Relaxed structures: P6/mmm AlB2(10-11) on I4/mcm TlInTe2(100)

10 cells of AlB2(10-11) on 2 of TlInTe2(100), with [4-51-3] along [010]; the film is strained by +1.1% and −1.9% in the plane and +0.0% along its normal. The learned potential PET-MAD placed the film on the substrate, for up to three pairs of terminations. DFT then relaxed up to 6 Å on each side of the interface, with the rest of the substrate held and the rest of the film rigid, and the same atoms of each slab alone.

The interface (60 Al, 120 B, 24 In, 48 Te and 24 Tl atoms), relaxed in r2SCAN+rVV10:
276
Lattice="0 8.5344 0 -14.4605 0 0 0 0 50.4" pbc="T T F"
Te -7.238 1.565 6.653
Te -0.007 1.565 6.653
Te -10.854 6.982 6.657
Te -3.624 6.982 6.657
In -12.659 0.013 8.123
In -9.043 0.005 8.122
In -5.429 0.013 8.123
In -1.813 0.005 8.122
Tl -12.654 4.28 8.377
Tl -9.036 4.254 8.374
Tl -5.423 4.28 8.377
Tl -1.806 4.254 8.374
Te -10.848 1.517 9.722
Te -3.618 1.517 9.722
Te -7.234 7.028 9.719
Te -0.004 7.028 9.719
Te -7.231 2.722 10.997
Te -0.001 2.722 10.997
Te -10.845 5.811 10.997
Te -3.615 5.811 10.997
Tl -12.653 0 12.527
Tl -9.038 0 12.527
Tl -5.423 0 12.527
Tl -1.808 0 12.527
In -12.653 4.267 12.527
In -9.038 4.267 12.527
In -5.423 4.267 12.527
In -1.808 4.267 12.527
Te -10.845 2.728 14.066
Te -3.615 2.728 14.066
Te -7.23 5.806 14.066
Te 0 5.806 14.066
Te -7.23 1.539 15.255
Te 0 1.539 15.255
Te -10.845 6.995 15.255
Te -3.615 6.995 15.255
In -12.653 0 16.794
In -9.038 0 16.794
In -5.423 0 16.794
In -1.808 0 16.794
Tl -12.653 4.267 16.794
Tl -9.038 4.267 16.794
Tl -5.423 4.267 16.794
Tl -1.808 4.267 16.794
Te -10.845 1.539 18.333
Te -3.615 1.539 18.333
Te -7.23 6.995 18.333
Te 0 6.995 18.333
Te -7.23 2.728 19.522
Te 0 2.728 19.522
Te -10.845 5.806 19.522
Te -3.615 5.806 19.522
Tl -12.653 0 21.061
Tl -9.038 0 21.061
Tl -5.423 0 21.061
Tl -1.808 0 21.061
In -12.653 4.267 21.061
In -9.038 4.267 21.061
In -5.423 4.267 21.061
In -1.808 4.267 21.061
Te -10.845 2.728 22.6
Te -3.615 2.728 22.6
Te -7.23 5.806 22.6
Te 0 5.806 22.6
Te -7.23 1.539 23.789
Te 0 1.539 23.789
Te -10.845 6.995 23.789
Te -3.615 6.995 23.789
In -12.653 0 25.328
In -9.038 0 25.328
In -5.423 0 25.328
In -1.808 0 25.328
Tl -12.653 4.267 25.328
Tl -9.038 4.267 25.328
Tl -5.423 4.267 25.328
Tl -1.808 4.267 25.328
Te -10.86 1.602 26.794
Te -0.045 6.958 26.84
Te -7.233 7.06 26.913
Te -3.621 1.397 26.996
Te -11.139 6.003 27.942
Te -0.145 2.707 27.961
Te -6.845 3.154 28.373
In -2.751 4.421 28.398
Tl -8.885 0.552 29.194
In -9.12 4.558 29.212
In -12.849 4.244 29.361
Tl -1.335 0.041 29.632
Tl -5.618 0.547 30.356
Te -3.785 6.537 30.449
Tl -12.417 8.495 30.5
Te -10.866 2.851 30.742
In -5.752 4.436 30.924
Te -7.913 6.393 30.88
Te -2.892 2.477 31.349
Te -14.398 5.789 31.367
Al -4.392 6.694 33.158
B -3.965 1.768 33.305
B -5.304 4.416 33.337
B -1.012 5.191 33.348
B -12.363 0.181 33.419
B -8.108 1.027 33.448
Al -11.589 2.307 33.403
Al -8.747 5.736 33.353
B -2.231 7.9 33.445
Al -5.941 0.614 33.505
Al -1.394 1.454 33.48
B -13.803 2.767 33.45
Al -7.342 3.132 33.477
B -9.469 3.607 33.511
Al -3.077 4.19 33.48
Al -12.897 4.815 33.471
B -10.927 6.175 33.483
B -6.586 7.037 33.495
Al -0.014 7.607 33.533
Al -10.177 8.259 33.49
B -3.534 0.292 33.969
B -13.594 1.195 34.006
B -5.044 2.849 33.986
B -0.653 3.69 33.969
B -2.113 6.295 33.956
B -12.183 7.145 34.03
B -7.851 8.005 34.047
B -9.319 2.028 34.052
B -10.701 4.599 34.053
B -6.434 5.46 34.059
B -1.646 3.143 35.301
B -3.075 5.735 35.34
B -13.215 6.568 35.311
B -4.507 8.286 35.348
B -0.142 0.622 35.36
B -10.299 1.466 35.379
B -5.961 2.32 35.362
B -11.729 4.018 35.38
B -7.418 4.883 35.38
B -8.837 7.433 35.375
Al -3.663 1.972 35.582
Al -5.123 4.536 35.634
Al -0.765 5.37 35.596
Al -12.32 0.259 35.661
Al -8.007 1.101 35.676
Al -13.775 2.817 35.671
Al -9.439 3.671 35.717
Al -10.883 6.231 35.686
Al -6.532 7.077 35.693
Al -2.23 7.934 35.668
B -5.698 0.771 36.038
B -1.373 1.614 36.019
B -11.498 2.468 36.047
B -7.152 3.331 36.048
B -2.842 4.164 35.981
B -12.949 5.025 36.016
B -4.246 6.746 36.039
B -14.393 7.583 36.02
B -10.043 8.445 36.039
B -8.596 5.892 36.06
B -6.666 0.219 37.372
B -2.339 1.069 37.367
B -12.461 1.92 37.381
B -8.115 2.775 37.381
B -3.785 3.628 37.359
B -13.92 4.477 37.354
B -9.568 5.339 37.384
B -5.215 6.196 37.382
B -0.902 7.036 37.355
B -11.017 7.893 37.366
Al -0.042 0.707 37.693
Al -10.165 1.564 37.698
Al -5.816 2.422 37.691
Al -1.49 3.264 37.682
Al -11.623 4.135 37.699
Al -7.27 4.98 37.696
Al -2.925 5.824 37.684
Al -13.072 6.688 37.686
Al -8.719 7.543 37.7
Al -4.368 8.401 37.687
B -12.229 0.364 38.039
B -7.891 1.217 38.039
B -3.553 2.071 38.039
B -13.675 2.924 38.039
B -9.337 3.778 38.039
B -4.999 4.631 38.039
B -0.661 5.484 38.039
B -10.783 6.338 38.039
B -6.445 7.191 38.039
B -2.107 8.045 38.039
B -8.815 0.666 39.389
B -4.477 1.52 39.389
B -0.139 2.373 39.389
B -10.261 3.227 39.389
B -5.923 4.08 39.389
B -1.585 4.933 39.389
B -11.708 5.787 39.389
B -7.369 6.64 39.389
B -3.031 7.494 39.389
B -13.153 8.347 39.389
Al -6.519 0.318 39.73
Al -2.181 1.171 39.73
Al -12.303 2.025 39.73
Al -7.965 2.878 39.73
Al -3.627 3.732 39.73
Al -13.749 4.585 39.73
Al -9.411 5.439 39.73
Al -5.073 6.292 39.73
Al -0.735 7.146 39.73
Al -10.857 7.999 39.73
B -14.352 0.821 40.072
B -10.014 1.675 40.072
B -5.675 2.528 40.072
B -1.337 3.382 40.072
B -11.46 4.235 40.072
B -7.122 5.089 40.072
B -2.783 5.942 40.072
B -12.906 6.795 40.072
B -8.568 7.649 40.072
B -4.229 8.502 40.072
B -0.853 0.263 41.408
B -10.975 1.116 41.408
B -6.637 1.97 41.408
B -2.299 2.823 41.408
B -12.421 3.676 41.408
B -8.083 4.53 41.408
B -3.745 5.383 41.408
B -13.867 6.237 41.408
B -9.529 7.09 41.408
B -5.191 7.944 41.408
Al -8.662 0.79 41.718
Al -4.324 1.643 41.718
Al -14.446 2.497 41.718
Al -10.108 3.35 41.718
Al -5.77 4.203 41.718
Al -1.432 5.057 41.718
Al -11.554 5.91 41.718
Al -7.216 6.764 41.718
Al -2.878 7.617 41.718
Al -13.001 8.471 41.718
B -6.402 0.411 42.054
B -2.064 1.265 42.054
B -12.186 2.118 42.054
B -7.848 2.972 42.054
B -3.51 3.825 42.054
B -13.632 4.679 42.054
B -9.294 5.532 42.054
B -4.956 6.386 42.054
B -0.618 7.239 42.054
B -10.74 8.092 42.054
B -3.006 0.723 43.432
B -13.129 1.577 43.432
B -8.791 2.43 43.432
B -4.452 3.284 43.432
B -0.114 4.137 43.432
B -10.237 4.99 43.432
B -5.898 5.844 43.432
B -1.56 6.697 43.432
B -11.683 7.551 43.432
B -7.345 8.404 43.432
Al -0.659 0.432 43.793
Al -10.782 1.285 43.793
Al -6.444 2.139 43.793
Al -2.106 2.992 43.793
Al -12.228 3.845 43.793
Al -7.89 4.699 43.793
Al -3.552 5.552 43.793
Al -13.674 6.406 43.793
Al -9.336 7.259 43.793
Al -4.998 8.113 43.793
B -8.609 0.844 43.943
B -4.271 1.698 43.943
B -14.393 2.551 43.943
B -10.055 3.405 43.943
B -5.717 4.258 43.943
B -1.379 5.112 43.943
B -11.501 5.965 43.943
B -7.163 6.819 43.943
B -2.825 7.672 43.943
B -12.947 8.525 43.943

The strained slab of P6/mmm AlB2(10-11) alone (60 Al and 120 B atoms), relaxed in r2SCAN+rVV10:
180
Lattice="0 8.5344 0 -14.4605 0 0 0 0 24" pbc="T T F"
B -8.418 0.687 6.738
B -4.079 1.54 6.738
B -14.201 2.394 6.738
B -9.863 3.247 6.739
B -5.525 4.1 6.738
B -1.187 4.954 6.739
B -11.31 5.808 6.739
B -6.972 6.661 6.739
B -2.634 7.515 6.738
B -12.756 8.368 6.738
Al -6.239 0.243 6.758
Al -1.901 1.096 6.758
Al -12.023 1.95 6.759
Al -7.685 2.803 6.759
Al -3.347 3.656 6.758
Al -13.469 4.51 6.758
Al -9.131 5.363 6.758
Al -4.793 6.217 6.758
Al -0.455 7.07 6.758
Al -10.577 7.924 6.758
B -14.003 0.816 7.292
B -9.665 1.669 7.292
B -5.327 2.523 7.292
B -0.989 3.376 7.292
B -11.111 4.23 7.292
B -6.773 5.083 7.292
B -2.435 5.937 7.292
B -12.557 6.791 7.292
B -8.219 7.644 7.292
B -3.881 8.497 7.292
B -0.53 0.248 8.635
B -10.653 1.102 8.635
B -6.314 1.956 8.635
B -1.976 2.809 8.635
B -12.098 3.662 8.635
B -7.76 4.516 8.635
B -3.422 5.369 8.635
B -13.545 6.222 8.635
B -9.206 7.076 8.635
B -4.868 7.929 8.635
Al -8.359 0.744 8.946
Al -4.021 1.598 8.946
Al -14.144 2.451 8.946
Al -9.805 3.304 8.946
Al -5.467 4.158 8.946
Al -1.129 5.011 8.946
Al -11.252 5.865 8.946
Al -6.913 6.718 8.946
Al -2.575 7.572 8.946
Al -12.698 8.425 8.946
B -6.064 0.404 9.306
B -1.726 1.257 9.306
B -11.849 2.111 9.306
B -7.511 2.964 9.306
B -3.173 3.818 9.306
B -13.295 4.671 9.306
B -8.957 5.524 9.306
B -4.618 6.378 9.306
B -0.28 7.231 9.306
B -10.403 8.085 9.306
B -2.687 0.709 10.647
B -12.81 1.562 10.647
B -8.472 2.415 10.647
B -4.134 3.269 10.647
B -14.256 4.122 10.647
B -9.918 4.976 10.647
B -5.58 5.829 10.647
B -1.241 6.683 10.647
B -11.364 7.536 10.647
B -7.026 8.389 10.647
Al -0.389 0.355 10.964
Al -10.511 1.208 10.964
Al -6.173 2.061 10.964
Al -1.835 2.915 10.964
Al -11.957 3.768 10.964
Al -7.619 4.622 10.964
Al -3.281 5.475 10.964
Al -13.403 6.329 10.964
Al -9.065 7.182 10.964
Al -4.727 8.036 10.964
B -12.57 0.007 11.32
B -8.232 0.861 11.32
B -3.894 1.714 11.32
B -14.017 2.568 11.32
B -9.678 3.421 11.32
B -5.34 4.275 11.32
B -1.002 5.128 11.32
B -11.124 5.982 11.32
B -6.786 6.835 11.32
B -2.448 7.689 11.32
B -9.156 0.31 12.67
B -4.818 1.163 12.67
B -0.48 2.017 12.67
B -10.603 2.87 12.67
B -6.264 3.724 12.67
B -1.926 4.577 12.67
B -12.049 5.431 12.67
B -7.71 6.284 12.67
B -3.372 7.137 12.67
B -13.495 7.991 12.67
Al -2.522 0.815 13.01
Al -12.644 1.669 13.01
Al -8.306 2.522 13.01
Al -3.968 3.376 13.01
Al -14.09 4.229 13.01
Al -9.752 5.082 13.01
Al -5.414 5.936 13.01
Al -1.076 6.789 13.01
Al -11.198 7.643 13.01
Al -6.86 8.496 13.01
B -0.232 0.465 13.353
B -10.355 1.319 13.353
B -6.017 2.172 13.353
B -1.678 3.025 13.353
B -11.801 3.879 13.353
B -7.463 4.732 13.353
B -3.124 5.586 13.353
B -13.247 6.439 13.353
B -8.909 7.293 13.353
B -4.571 8.146 13.353
B -11.316 0.76 14.689
B -6.978 1.613 14.689
B -2.64 2.467 14.689
B -12.762 3.32 14.689
B -8.424 4.173 14.689
B -4.086 5.027 14.689
B -14.208 5.88 14.689
B -9.87 6.734 14.689
B -5.532 7.587 14.689
B -1.194 8.441 14.689
Al -9.003 0.433 14.998
Al -4.665 1.287 14.998
Al -0.327 2.14 14.998
Al -10.45 2.994 14.998
Al -6.111 3.847 14.998
Al -1.773 4.701 14.998
Al -11.896 5.554 14.998
Al -7.557 6.407 14.998
Al -3.219 7.261 14.998
Al -13.342 8.114 14.998
B -6.743 0.055 15.335
B -2.405 0.909 15.335
B -12.527 1.762 15.335
B -8.189 2.615 15.335
B -3.851 3.469 15.335
B -13.973 4.322 15.335
B -9.635 5.176 15.335
B -5.297 6.029 15.335
B -0.959 6.883 15.335
B -11.081 7.736 15.335
B -3.347 0.367 16.712
B -13.47 1.22 16.712
B -9.132 2.074 16.712
B -4.793 2.927 16.712
B -0.455 3.781 16.712
B -10.578 4.634 16.712
B -6.24 5.488 16.712
B -1.901 6.341 16.712
B -12.024 7.194 16.712
B -7.686 8.048 16.712
Al -1.001 0.075 17.074
Al -11.123 0.929 17.074
Al -6.785 1.782 17.074
Al -2.447 2.636 17.074
Al -12.569 3.489 17.074
Al -8.231 4.343 17.074
Al -3.893 5.196 17.074
Al -14.015 6.049 17.074
Al -9.677 6.903 17.074
Al -5.339 7.756 17.074
B -8.95 0.488 17.224
B -4.612 1.341 17.224
B -0.274 2.195 17.224
B -10.396 3.048 17.224
B -6.058 3.902 17.224
B -1.72 4.755 17.224
B -11.842 5.609 17.224
B -7.504 6.462 17.224
B -3.166 7.316 17.224
B -13.289 8.169 17.224
